Relaxed surfaces of NiPdSi2 (P21/m)

Miller indices refer to the conventional cell with roughly a = 5.4 Å, b = 3.4 Å, c = 5.9 Å, beta = 90.6°. A slab's termination, or an adsorbate's site, needn't be the most stable one. Unless it was free, the lattice is the bulk crystal's, which may come from another functional.

A (011) slab (6 Ni, 6 Pd and 12 Si atoms), relaxed in RPBE:
24
Lattice="5.4614 0 0 -0.0503 6.8819 0 0 0 22.1673" pbc="T T F"
Si 0.797 0.635 7.287
Si 1.624 4.112 7.38
Pd 2.695 2.04 8.041
Ni 5.414 5.473 8.179
Ni 0.038 2.72 8.348
Pd 2.63 6.13 8.283
Si 3.758 4.075 8.986
Si 4.528 0.687 9.07
Si 1.574 2.588 10.138
Si 0.87 6.078 10.169
Ni 5.382 4.01 10.875
Pd 2.748 0.598 10.977
Pd 2.663 4.58 11.19
Ni 0.029 1.168 11.293
Si 3.837 2.59 12.029
Si 4.491 5.982 11.998
Si 0.883 4.491 13.097
Si 1.654 1.103 13.181
Ni 5.373 2.458 13.819
Pd 2.731 5.93 13.884
Ni 5.408 6.587 13.988
Pd 2.716 3.138 14.127
Si 3.787 1.066 14.788
Si 4.615 4.543 14.88

A (011) slab with H added as an adsorbate (1 H, 12 Ni, 12 Pd and 24 Si atoms), relaxed in RPBE with the first 24 atoms held:
49
Lattice="5.4111 6.8819 0 -5.5116 6.8819 0 0 0 22.1673" pbc="T T F"
Si -4.715 7.517 6.037
Si 0.746 7.517 6.037
Si 1.624 4.112 6.13
Si 1.574 10.994 6.13
Pd -2.817 8.921 6.791
Pd 2.644 8.921 6.791
Ni -0.047 5.473 6.929
Ni -0.098 12.354 6.929
Pd -2.831 6.13 7.033
Pd 2.63 6.13 7.033
Ni 0.038 2.72 7.098
Ni -0.012 9.602 7.098
Si -1.704 4.075 7.736
Si -1.754 10.957 7.736
Si -0.983 7.568 7.82
Si 4.478 7.568 7.82
Si 1.574 2.588 8.888
Si -4.592 6.078 8.919
Si 0.87 6.078 8.919
Si 1.524 9.47 8.888
Ni -0.079 4.01 9.625
Ni -0.13 10.891 9.625
Pd -2.764 7.48 9.727
Pd 2.697 7.48 9.727
Pd -2.799 4.57 9.945
Pd 2.664 4.573 9.943
Ni -0.022 8.043 10.022
Ni 0.034 1.158 10.05
Si -1.618 2.584 10.787
Si -0.976 5.985 10.759
Si 4.489 5.98 10.755
Si -1.655 9.472 10.771
Si 0.859 4.487 11.859
Si 1.559 7.955 11.934
Si 0.819 11.332 11.852
Si -3.844 7.947 11.967
Ni -0.085 2.432 12.577
Pd -2.746 5.894 12.637
Pd 2.721 5.909 12.629
Ni -0.175 9.311 12.616
Ni -0.084 6.56 12.77
Pd -2.804 9.994 12.829
Ni -0.103 13.43 12.754
Pd 2.652 9.98 12.884
Si 3.735 7.918 13.518
Si -0.88 4.533 13.628
Si -0.909 11.369 13.625
Si -1.747 7.902 13.684
H -2.148 7.949 15.136

A (011) slab with O added as an adsorbate (12 Ni, 1 O, 12 Pd and 24 Si atoms), relaxed in RPBE with the first 24 atoms held:
49
Lattice="5.4111 6.8819 0 -5.5116 6.8819 0 0 0 22.1673" pbc="T T F"
Si -4.715 7.517 6.037
Si 0.746 7.517 6.037
Si 1.624 4.112 6.13
Si 1.574 10.994 6.13
Pd -2.817 8.921 6.791
Pd 2.644 8.921 6.791
Ni -0.047 5.473 6.929
Ni -0.098 12.354 6.929
Pd -2.831 6.13 7.033
Pd 2.63 6.13 7.033
Ni 0.038 2.72 7.098
Ni -0.012 9.602 7.098
Si -1.704 4.075 7.736
Si -1.754 10.957 7.736
Si -0.983 7.568 7.82
Si 4.478 7.568 7.82
Si 1.574 2.588 8.888
Si -4.592 6.078 8.919
Si 0.87 6.078 8.919
Si 1.524 9.47 8.888
Ni -0.079 4.01 9.625
Ni -0.13 10.891 9.625
Pd -2.764 7.48 9.727
Pd 2.697 7.48 9.727
Pd -2.795 4.578 9.933
Pd 2.668 4.584 9.918
Ni 0.031 1.164 10.041
Ni -0.03 8.048 10.026
Si 4.496 5.982 10.744
Si -1.626 2.583 10.782
Si -0.976 5.986 10.769
Si -1.68 9.473 10.79
Si 0.899 4.482 11.852
Si -3.836 7.964 11.942
Si 1.58 7.978 11.931
Si 0.861 11.371 11.856
Ni -0.083 2.444 12.554
Pd 2.735 5.923 12.615
Ni -0.153 9.342 12.57
Pd -2.719 5.935 12.663
Ni -0.099 13.454 12.735
Ni -0.052 6.573 12.753
Pd -2.794 9.978 12.861
Pd 2.667 9.999 12.886
Si 3.746 7.932 13.51
Si -0.859 4.547 13.573
Si -0.907 11.387 13.564
Si -1.635 7.922 13.829
O -2.01 8.089 15.335

A (011) slab with O added as an adsorbate (12 Ni, 1 O, 12 Pd and 24 Si atoms), relaxed in RPBE with the first 24 atoms held:
49
Lattice="5.4111 6.8819 0 -5.5116 6.8819 0 0 0 22.1673" pbc="T T F"
Si -4.715 7.517 6.037
Si 0.746 7.517 6.037
Si 1.624 4.112 6.13
Si 1.574 10.994 6.13
Pd -2.817 8.921 6.791
Pd 2.644 8.921 6.791
Ni -0.047 5.473 6.929
Ni -0.098 12.354 6.929
Pd -2.831 6.13 7.033
Pd 2.63 6.13 7.033
Ni 0.038 2.72 7.098
Ni -0.012 9.602 7.098
Si -1.704 4.075 7.736
Si -1.754 10.957 7.736
Si -0.983 7.568 7.82
Si 4.478 7.568 7.82
Si 1.574 2.588 8.888
Si -4.592 6.078 8.919
Si 0.87 6.078 8.919
Si 1.524 9.47 8.888
Ni -0.079 4.01 9.625
Ni -0.13 10.891 9.625
Pd -2.764 7.48 9.727
Pd 2.697 7.48 9.727
Ni -0.008 1.174 9.914
Pd -2.797 4.552 9.937
Pd 2.673 4.593 9.924
Ni -0.037 8.054 10.028
Si -0.996 5.998 10.733
Si -1.711 9.451 10.732
Si -1.55 2.576 10.847
Si 4.511 6.036 10.757
Si 0.8 11.384 11.82
Si 0.816 4.463 11.855
Si 1.541 7.99 11.888
Pd -2.801 6 12.488
Pd 2.693 5.922 12.578
Ni -0.192 9.348 12.594
Pd -2.866 9.975 12.75
Ni -0.108 2.487 12.831
Ni -0.087 6.578 12.752
Pd 2.616 10.039 12.855
Ni -0.159 13.41 12.863
Si 3.614 7.938 13.489
Si -0.972 4.618 13.614
Si -3.975 7.926 13.614
Si -0.982 11.354 13.566
Si -1.602 7.928 13.723
O -2.832 7.947 14.934

A (011) slab with O added as an adsorbate (12 Ni, 1 O, 12 Pd and 24 Si atoms), relaxed in RPBE with the first 24 atoms held:
49
Lattice="5.4111 6.8819 0 -5.5116 6.8819 0 0 0 22.1673" pbc="T T F"
Si -4.715 7.517 6.037
Si 0.746 7.517 6.037
Si 1.624 4.112 6.13
Si 1.574 10.994 6.13
Pd -2.817 8.921 6.791
Pd 2.644 8.921 6.791
Ni -0.047 5.473 6.929
Ni -0.098 12.354 6.929
Pd -2.831 6.13 7.033
Pd 2.63 6.13 7.033
Ni 0.038 2.72 7.098
Ni -0.012 9.602 7.098
Si -1.704 4.075 7.736
Si -1.754 10.957 7.736
Si -0.983 7.568 7.82
Si 4.478 7.568 7.82
Si 1.574 2.588 8.888
Si -4.592 6.078 8.919
Si 0.87 6.078 8.919
Si 1.524 9.47 8.888
Ni -0.079 4.01 9.625
Ni -0.13 10.891 9.625
Pd -2.764 7.48 9.727
Pd 2.697 7.48 9.727
Pd -2.797 4.58 9.938
Pd 2.667 4.58 9.923
Ni 0.033 1.158 10.037
Ni -0.027 8.059 10.019
Si -0.964 5.99 10.729
Si 4.49 5.975 10.746
Si -1.62 2.583 10.767
Si -1.676 9.479 10.771
Si 0.86 4.483 11.872
Si -3.869 7.974 11.939
Si 1.596 7.972 11.93
Si 0.844 11.381 11.853
Ni -0.098 2.45 12.56
Pd -2.71 5.925 12.648
Pd 2.732 5.913 12.61
Ni -0.132 9.347 12.553
Ni -0.05 6.565 12.71
Ni -0.103 13.456 12.734
Pd -2.795 10.017 12.868
Pd 2.661 10.003 12.86
Si -1.712 7.944 13.455
Si 3.731 7.933 13.5
Si -0.903 11.426 13.616
Si -0.928 4.51 13.776
O -0.445 4.637 15.254

A (011) slab with CO added as an adsorbate (1 C, 12 Ni, 1 O, 12 Pd and 24 Si atoms), relaxed in RPBE with the first 24 atoms held:
50
Lattice="5.4111 6.8819 0 -5.5116 6.8819 0 0 0 22.1673" pbc="T T F"
Si -4.715 7.517 6.037
Si 0.746 7.517 6.037
Si 1.624 4.112 6.13
Si 1.574 10.994 6.13
Pd -2.817 8.921 6.791
Pd 2.644 8.921 6.791
Ni -0.047 5.473 6.929
Ni -0.098 12.354 6.929
Pd -2.831 6.13 7.033
Pd 2.63 6.13 7.033
Ni 0.038 2.72 7.098
Ni -0.012 9.602 7.098
Si -1.704 4.075 7.736
Si -1.754 10.957 7.736
Si -0.983 7.568 7.82
Si 4.478 7.568 7.82
Si 1.574 2.588 8.888
Si -4.592 6.078 8.919
Si 0.87 6.078 8.919
Si 1.524 9.47 8.888
Ni -0.079 4.01 9.625
Ni -0.13 10.891 9.625
Pd -2.764 7.48 9.727
Pd 2.697 7.48 9.727
Pd 2.661 4.576 9.94
Ni 0.026 1.163 10.029
Pd -2.801 4.571 9.957
Ni -0.023 8.046 10.025
Si 4.489 5.983 10.746
Si -1.617 2.584 10.79
Si -0.969 5.984 10.751
Si -1.661 9.481 10.77
Si 0.856 4.46 11.869
Si 1.575 7.953 11.918
Si 0.804 11.344 11.866
Si -3.867 7.95 11.955
Ni -0.099 2.418 12.584
Pd -2.754 5.898 12.642
Pd 2.716 5.899 12.62
Ni -0.15 9.32 12.596
Ni -0.119 13.433 12.747
Ni -0.054 6.536 12.76
Pd -2.811 9.985 12.863
Pd 2.643 9.978 12.877
Si 3.718 7.909 13.543
Si -0.891 4.516 13.628
Si -1.71 7.9 13.578
Si -0.93 11.377 13.638
C -2.18 7.881 15.366
O -2.401 7.874 16.505

A (011) slab with CO added as an adsorbate (1 C, 12 Ni, 1 O, 12 Pd and 24 Si atoms), relaxed in RPBE with the first 24 atoms held:
50
Lattice="5.4111 6.8819 0 -5.5116 6.8819 0 0 0 22.1673" pbc="T T F"
Si -4.715 7.517 6.037
Si 0.746 7.517 6.037
Si 1.624 4.112 6.13
Si 1.574 10.994 6.13
Pd -2.817 8.921 6.791
Pd 2.644 8.921 6.791
Ni -0.047 5.473 6.929
Ni -0.098 12.354 6.929
Pd -2.831 6.13 7.033
Pd 2.63 6.13 7.033
Ni 0.038 2.72 7.098
Ni -0.012 9.602 7.098
Si -1.704 4.075 7.736
Si -1.754 10.957 7.736
Si -0.983 7.568 7.82
Si 4.478 7.568 7.82
Si 1.574 2.588 8.888
Si -4.592 6.078 8.919
Si 0.87 6.078 8.919
Si 1.524 9.47 8.888
Ni -0.079 4.01 9.625
Ni -0.13 10.891 9.625
Pd -2.764 7.48 9.727
Pd 2.697 7.48 9.727
Pd -2.8 4.576 9.913
Ni 0.015 1.177 9.995
Pd 2.676 4.585 9.956
Ni -0.02 8.042 10.034
Si -0.973 5.982 10.735
Si -1.648 2.587 10.759
Si 4.51 6.008 10.847
Si -1.678 9.471 10.76
Si 0.843 4.488 11.852
Si -3.94 7.928 11.899
Si 1.589 7.949 11.915
Si 0.8 11.329 11.852
Ni -0.143 2.433 12.528
Ni -0.161 9.291 12.544
Pd -2.737 5.9 12.553
Pd 2.728 5.893 12.671
Ni -0.067 6.57 12.735
Pd -2.895 9.963 12.822
Pd 2.636 10.011 12.861
Ni -0.094 13.405 13.054
Si -1.763 7.913 13.526
Si -0.885 4.527 13.64
Si 3.623 7.954 13.572
Si -1.012 11.241 13.62
C -4.973 6.59 14.794
O -4.67 6.647 15.907

A (011) slab with CO added as an adsorbate (1 C, 12 Ni, 1 O, 12 Pd and 24 Si atoms), relaxed in RPBE with the first 24 atoms held:
50
Lattice="5.4111 6.8819 0 -5.5116 6.8819 0 0 0 22.1673" pbc="T T F"
Si -4.715 7.517 6.037
Si 0.746 7.517 6.037
Si 1.624 4.112 6.13
Si 1.574 10.994 6.13
Pd -2.817 8.921 6.791
Pd 2.644 8.921 6.791
Ni -0.047 5.473 6.929
Ni -0.098 12.354 6.929
Pd -2.831 6.13 7.033
Pd 2.63 6.13 7.033
Ni 0.038 2.72 7.098
Ni -0.012 9.602 7.098
Si -1.704 4.075 7.736
Si -1.754 10.957 7.736
Si -0.983 7.568 7.82
Si 4.478 7.568 7.82
Si 1.574 2.588 8.888
Si -4.592 6.078 8.919
Si 0.87 6.078 8.919
Si 1.524 9.47 8.888
Ni -0.079 4.01 9.625
Ni -0.13 10.891 9.625
Pd -2.764 7.48 9.727
Pd 2.697 7.48 9.727
Pd -2.798 4.581 9.936
Pd 2.672 4.578 9.913
Ni 0.032 1.169 10.042
Ni -0.019 8.049 10.045
Si 4.495 5.986 10.735
Si -1.625 2.588 10.782
Si -0.965 5.991 10.769
Si -1.683 9.473 10.777
Si 0.864 4.475 11.84
Si 0.82 11.373 11.843
Si -3.863 7.983 11.931
Si 1.596 7.978 11.926
Ni -0.094 2.455 12.588
Pd -2.735 5.917 12.631
Pd 2.743 5.914 12.562
Ni -0.152 9.338 12.552
Ni -0.103 13.468 12.728
Ni -0.023 6.599 12.824
Pd -2.804 10.02 12.881
Pd 2.616 9.986 12.877
Si -1.757 7.945 13.533
Si 3.727 7.92 13.546
Si -0.933 4.476 13.627
Si -0.91 11.424 13.622
C 0.099 5.811 14.664
O 0.521 6.057 15.74

A (011) slab (8 Ni, 8 Pd and 16 Si atoms), relaxed in r2SCAN:
32
Lattice="5.3589 0 0 -0.046 6.78 0 0 0 25.0623" pbc="T T F"
Si 0.792 0.587 7.28
Si 1.589 3.992 7.363
Pd 2.641 1.973 8.062
Ni 5.318 5.346 8.183
Pd 2.578 5.992 8.274
Ni 0.042 2.645 8.412
Si 4.449 0.62 9.024
Si 3.688 3.985 9.011
Si 1.572 2.523 10.139
Si 0.857 5.914 10.144
Pd 2.701 0.519 10.936
Ni 5.284 3.907 10.892
Ni 0.022 1.107 11.201
Pd 2.634 4.456 11.22
Si 3.774 2.474 12.021
Si 4.455 5.877 12.029
Si 1.539 0.877 13.042
Si 0.812 4.253 13.033
Pd 2.633 5.674 13.842
Ni 5.291 2.243 13.862
Pd 2.612 2.831 14.126
Ni -0.017 6.223 14.17
Si 3.741 0.827 14.923
Si 4.409 4.217 14.918
Si 0.863 2.73 16.038
Si 1.579 6.145 16.051
Ni 5.271 0.705 16.65
Pd 2.688 4.138 16.788
Ni 5.308 4.784 16.879
Pd 2.672 1.377 17
Si 3.678 6.138 17.699
Si 4.521 2.763 17.783

A (001) slab (12 Ni, 12 Pd and 24 Si atoms), relaxed in r2SCAN:
48
Lattice="5.3589 0 0 0 6.8196 0 0 0 30.9316" pbc="T T F"
Si 3.861 1.068 7.322
Si 4.61 4.425 7.33
Pd 2.719 3.037 7.936
Pd 2.765 5.862 8.021
Ni 0.024 6.516 8.217
Ni 5.322 2.422 8.482
Si 1.054 4.466 8.939
Si 1.704 1.016 9.02
Si 3.69 2.464 10.097
Si 4.208 5.846 10.059
Ni 5.343 0.924 10.702
Ni 5.307 3.974 10.838
Pd 2.666 0.619 11.299
Pd 2.673 4.318 11.288
Si 0.822 5.863 11.97
Si 0.936 2.435 12.125
Si 4.499 0.748 12.94
Si 4.463 4.13 13.005
Pd 2.711 2.428 13.665
Pd 2.673 5.882 13.671
Ni 0.009 5.864 14.282
Ni 0.03 2.414 14.36
Si 1.544 4.155 14.937
Si 1.562 0.733 15.018
Si 3.76 2.431 15.924
Si 3.745 5.868 15.895
Ni 5.279 4.152 16.522
Ni 5.293 0.728 16.608
Pd 2.63 0.751 17.234
Pd 2.595 4.146 17.203
Si 0.8 2.458 17.93
Si 0.844 5.834 17.898
Si 4.363 4.138 18.757
Si 4.483 0.735 18.921
Pd 2.634 2.326 19.576
Pd 2.632 6.013 19.616
Ni 5.356 5.667 20.058
Ni 5.312 2.616 20.174
Si 1.093 0.729 20.822
Si 1.606 4.153 20.794
Si 3.591 2.709 21.861
Si 4.233 6.154 21.943
Ni 5.333 4.11 22.409
Ni 5.271 1.387 22.664
Pd 2.53 0.734 22.861
Pd 2.577 4.725 22.957
Si 0.685 6.118 23.54
Si 1.434 2.755 23.571

A (11-1) slab (8 Ni, 8 Pd and 16 Si atoms), relaxed in r2SCAN:
32
Lattice="6.3517 0 0 -1.8693 6.5173 0 0 0 24.3542" pbc="T T F"
Ni 4.582 4.877 7.791
Si 2.449 4.38 8.009
Si 0.13 0.518 8.122
Si 4.198 1.239 8.322
Pd 0.656 6 8.28
Pd 1.804 2.161 8.483
Si -0.084 3.658 8.598
Ni 4.04 3.237 9.531
Ni 3.056 5.849 9.749
Si 0.86 5.533 10.584
Pd 0.841 0.587 10.742
Si 4.77 1.387 10.828
Si 2.4 2.432 10.92
Pd -0.031 3.286 11.065
Si 4.471 4.848 11.211
Ni 2.253 4.472 12.049
Ni 3.129 0.564 12.305
Si 0.911 0.188 13.143
Pd 5.412 1.75 13.289
Si 2.982 2.604 13.434
Si 0.612 3.648 13.527
Pd 4.54 4.449 13.612
Si 2.652 6.021 13.77
Ni 0.456 5.704 14.605
Ni 1.342 1.799 14.823
Si 5.466 1.377 15.756
Pd 3.577 2.875 15.871
Si 1.184 3.797 16.032
Pd 2.857 5.553 16.074
Si -1.1 4.518 16.233
Si 2.933 0.656 16.346
Ni 0.799 0.159 16.563

A (110) slab (8 Ni, 8 Pd and 16 Si atoms), relaxed in r2SCAN:
32
Lattice="5.8603 0 0 0.0421 6.3516 0 0 0 26.0521" pbc="T T F"
Si 2.505 0.873 7.894
Pd 4.583 2.085 8.138
Si 5.43 4.358 8.418
Ni 1.727 5.21 8.412
Si 0.231 0.421 8.913
Pd 1.164 2.688 9.358
Ni 4.013 5.981 9.404
Si 3.356 1.897 10.122
Si 2.518 4.477 10.333
Ni 1.766 0.414 10.815
Pd 4.768 3.705 10.935
Si 5.415 6.105 11.281
Si 0.488 2.096 11.832
Ni 4.054 1.414 12.284
Pd 1.186 4.556 12.366
Si 3.4 3.604 12.955
Si 2.46 0.057 13.097
Pd 4.716 5.457 13.687
Ni 1.807 2.247 13.768
Si 5.373 1.565 14.221
Si 0.487 3.908 14.771
Pd 1.134 6.308 15.117
Ni 4.094 3.247 15.237
Si 3.384 5.536 15.719
Si 2.504 1.764 15.93
Ni 1.89 4.032 16.648
Pd 4.696 0.973 16.694
Si 5.629 3.24 17.139
Ni 4.175 4.803 17.64
Si 0.472 5.654 17.634
Pd 1.277 1.576 17.914
Si 3.355 2.788 18.158
